Relaxed structures: Fm-3m NaI(110) on P63mc CdS(10-10)

5 cells of NaI(110) on 5 of CdS(10-10), with [1-1-2] along [1-21-3]; the film is strained by +1.6% and −4.1% in the plane and +1.5% along its normal. The learned potential PET-MAD placed the film on the substrate, for up to three pairs of terminations. DFT then relaxed up to 6 Å on each side of the interface, with the rest of the substrate held and the rest of the film rigid, and the same atoms of each slab alone.

The interface (60 Cd, 40 I, 40 Na and 60 S atoms), relaxed in r2SCAN+rVV10:
200
Lattice="4.1492 6.7608 0 -16.597 6.7608 0 0 0 51.2" pbc="T T F"
S -6.224 4.019 6.593
S -2.075 4.019 6.593
S 2.075 4.019 6.593
S -10.373 10.78 6.593
S -6.224 10.78 6.593
Cd -14.519 6.305 7.345
Cd -10.37 6.305 7.345
Cd -6.221 6.305 7.345
Cd -2.071 6.305 7.345
Cd 2.078 6.305 7.345
Cd -4.149 3.365 7.833
Cd 0 3.365 7.833
Cd -12.447 10.125 7.833
Cd -8.298 10.125 7.833
Cd -4.149 10.125 7.833
S 0.002 0.775 7.982
S -12.446 7.536 7.982
S -8.297 7.536 7.982
S -4.147 7.536 7.982
S 0.002 7.536 7.982
S -8.298 4.176 10.299
S -4.149 4.176 10.299
S 0 4.176 10.299
S -12.448 10.937 10.299
S -8.298 10.937 10.299
Cd -12.448 6.713 10.401
Cd -8.298 6.713 10.401
Cd -4.149 6.713 10.401
Cd 0 6.713 10.401
Cd -12.448 13.474 10.401
Cd -6.224 3.383 11.525
Cd -2.075 3.383 11.525
Cd 2.075 3.383 11.525
S -14.522 7.603 11.525
S -10.373 7.603 11.525
S -6.224 7.603 11.525
S -2.075 7.603 11.525
S 2.075 7.603 11.525
Cd -10.373 10.144 11.525
Cd -6.224 10.144 11.525
S -6.224 4.223 13.921
S -2.075 4.223 13.921
S 2.075 4.223 13.921
Cd -14.522 6.763 13.921
Cd -10.373 6.764 13.921
Cd -6.224 6.764 13.921
Cd -2.075 6.763 13.921
Cd 2.075 6.763 13.921
S -10.373 10.983 13.921
S -6.224 10.983 13.921
S 0 0.842 15.118
Cd -8.299 3.383 15.118
Cd -4.149 3.383 15.118
Cd 0 3.383 15.118
S -12.448 7.603 15.118
S -8.299 7.603 15.118
S -4.149 7.603 15.118
S 0 7.603 15.118
Cd -12.448 10.144 15.118
Cd -8.299 10.144 15.118
Cd 0 0.003 17.514
S -8.299 4.223 17.514
S -4.149 4.223 17.514
S 0 4.223 17.514
Cd -12.448 6.763 17.514
Cd -8.299 6.764 17.514
Cd -4.149 6.764 17.514
Cd 0 6.763 17.514
S -12.448 10.983 17.514
S -8.299 10.983 17.514
Cd -6.224 3.383 18.712
Cd -2.075 3.383 18.712
Cd 2.075 3.383 18.712
S -14.522 7.603 18.712
S -10.373 7.603 18.712
S -6.224 7.603 18.712
S -2.075 7.603 18.712
S 2.075 7.603 18.712
Cd -10.373 10.144 18.712
Cd -6.224 10.144 18.712
S -6.224 4.223 21.107
S -2.075 4.223 21.107
S 2.075 4.223 21.107
Cd -14.522 6.763 21.107
Cd -10.373 6.764 21.107
Cd -6.224 6.764 21.107
Cd -2.075 6.763 21.107
Cd 2.075 6.763 21.107
S -10.373 10.983 21.107
S -6.224 10.983 21.107
S 0.007 0.894 22.206
Cd -4.133 3.359 22.246
S -8.303 7.644 22.231
Cd -12.468 10.041 22.203
Cd -4.165 10.06 22.23
S -0.012 7.574 22.288
Cd -8.28 10.197 22.297
Cd 0.003 3.432 22.368
S -12.442 7.519 22.376
S -4.153 7.531 22.366
S -8.373 4.142 24.649
S -4.105 4.219 24.649
Cd -8.328 6.725 24.572
Cd -16.544 6.836 24.589
S -12.439 10.99 24.564
Cd -0.025 6.665 24.679
S -8.199 11.018 24.714
S -0.052 4.091 24.846
Cd -4.207 6.796 24.874
Cd -12.449 6.852 24.913
Cd -10.346 9.858 25.125
Cd -6.21 3.068 25.183
Cd -2.184 2.935 25.643
S 2.093 7.275 25.795
Cd -6.235 9.819 25.823
Cd -14.41 10.048 25.834
S -2.038 7.523 25.945
S -10.255 7.577 25.947
S -6.377 7.354 25.979
S -14.596 7.56 25.987
Na -7.182 5.678 28.312
I 2.726 4.73 28.385
Na -15.086 6.517 28.515
Na -9.568 8.73 28.531
I -5.888 10.8 28.477
I -2.945 2.731 28.598
Na -1.667 7.889 28.665
Na -0.13 3.806 28.863
I -4.373 6.554 28.908
I -12.304 7.701 28.953
Na 2.017 7.182 30.728
I -10.041 11.119 30.688
I -6.604 3.232 30.829
I -8.25 7.222 30.821
Na -5.333 8.64 30.825
I 0.677 1.669 30.876
Na -11.236 5.755 30.9
I -0.767 5.902 30.934
Na -12.956 9.818 30.93
Na -3.75 4.544 31.011
I -2.908 2.44 33.143
Na -7.454 5.181 33.122
I 2.874 5.154 33.099
Na -14.94 6.432 33.103
Na -1.696 7.931 33.148
Na -9.176 9.207 33.103
I -6.244 10.568 33.135
Na -0.028 3.79 33.183
I -4.572 6.565 33.22
I -12.072 7.831 33.21
I 0.809 1.777 35.416
I -6.66 3.129 35.416
Na -3.756 4.481 35.416
Na -11.224 5.833 35.416
I -0.851 5.833 35.416
I -8.32 7.185 35.416
Na 2.053 7.185 35.416
Na -5.415 8.537 35.416
Na -12.884 9.89 35.416
I -9.979 11.242 35.416
I -2.926 2.453 37.705
Na -0.021 3.805 37.705
Na -7.49 5.157 37.705
I 2.883 5.157 37.705
Na -14.959 6.509 37.705
I -4.585 6.509 37.705
I -12.054 7.861 37.705
Na -1.681 7.861 37.705
Na -9.15 9.213 37.705
I -6.245 10.566 37.705
I 0.809 1.777 39.994
I -6.66 3.129 39.994
Na -3.756 4.481 39.994
Na -11.224 5.833 39.994
I -0.851 5.833 39.994
I -8.32 7.185 39.994
Na 2.053 7.185 39.994
Na -5.415 8.537 39.994
Na -12.884 9.89 39.994
I -9.979 11.242 39.994
I -2.924 2.454 42.241
I 2.885 5.159 42.241
I -4.583 6.511 42.241
I -12.052 7.863 42.241
I -6.243 10.567 42.241
Na -0.015 3.805 42.372
Na -7.483 5.157 42.372
Na -14.952 6.509 42.372
Na -1.674 7.862 42.372
Na -9.143 9.214 42.372
Na -3.752 4.485 44.356
Na -11.22 5.838 44.356
Na 2.057 7.19 44.356
Na -5.411 8.542 44.356
Na -12.88 9.894 44.356
I 0.816 1.774 44.607
I -6.653 3.126 44.607
I -0.844 5.83 44.607
I -8.313 7.182 44.607
I -9.972 11.239 44.607

The strained slab of Fm-3m NaI(110) alone (40 I and 40 Na atoms), relaxed in r2SCAN+rVV10:
80
Lattice="4.1492 6.7608 0 -16.597 6.7608 0 0 0 30.24" pbc="T T F"
I -2.918 2.449 7.08
I 2.891 5.153 7.08
I -4.578 6.505 7.08
I -12.046 7.857 7.08
I -6.237 10.561 7.08
Na -0.02 3.809 7.351
Na -7.489 5.161 7.351
Na -14.957 6.513 7.351
Na -1.68 7.865 7.351
Na -9.148 9.218 7.351
Na -3.751 4.478 9.307
Na -11.22 5.83 9.307
Na 2.058 7.182 9.307
Na -5.411 8.534 9.307
Na -12.88 9.886 9.307
I 0.81 1.779 9.468
I -6.658 3.131 9.468
I -0.85 5.835 9.468
I -8.318 7.188 9.468
I -9.978 11.244 9.468
I -2.924 2.452 11.68
Na -0.022 3.805 11.735
Na -7.49 5.158 11.735
I 2.885 5.157 11.68
Na -14.959 6.51 11.735
I -4.584 6.509 11.68
I -12.053 7.861 11.68
Na -1.681 7.862 11.735
Na -9.15 9.214 11.735
I -6.244 10.565 11.68
I 0.809 1.777 13.969
I -6.66 3.129 13.969
Na -3.756 4.481 13.969
Na -11.224 5.833 13.969
I -0.851 5.833 13.969
I -8.32 7.185 13.969
Na 2.053 7.185 13.969
Na -5.415 8.537 13.969
Na -12.884 9.89 13.969
I -9.979 11.242 13.969
I -2.926 2.453 16.258
Na -0.021 3.805 16.258
Na -7.49 5.157 16.258
I 2.883 5.157 16.258
Na -14.959 6.509 16.258
I -4.585 6.509 16.258
I -12.054 7.861 16.258
Na -1.681 7.861 16.258
Na -9.15 9.213 16.258
I -6.245 10.566 16.258
I 0.809 1.777 18.547
I -6.66 3.129 18.547
Na -3.756 4.481 18.547
Na -11.224 5.833 18.547
I -0.851 5.833 18.547
I -8.32 7.185 18.547
Na 2.053 7.185 18.547
Na -5.415 8.537 18.547
Na -12.884 9.89 18.547
I -9.979 11.242 18.547
I -2.924 2.454 20.794
I 2.885 5.159 20.794
I -4.583 6.511 20.794
I -12.052 7.863 20.794
I -6.243 10.567 20.794
Na -0.015 3.805 20.925
Na -7.483 5.157 20.925
Na -14.952 6.509 20.925
Na -1.674 7.862 20.925
Na -9.143 9.214 20.925
Na -3.752 4.485 22.909
Na -11.22 5.838 22.909
Na 2.057 7.19 22.909
Na -5.411 8.542 22.909
Na -12.88 9.894 22.909
I 0.816 1.774 23.16
I -6.653 3.126 23.16
I -0.844 5.83 23.16
I -8.313 7.182 23.16
I -9.972 11.239 23.16
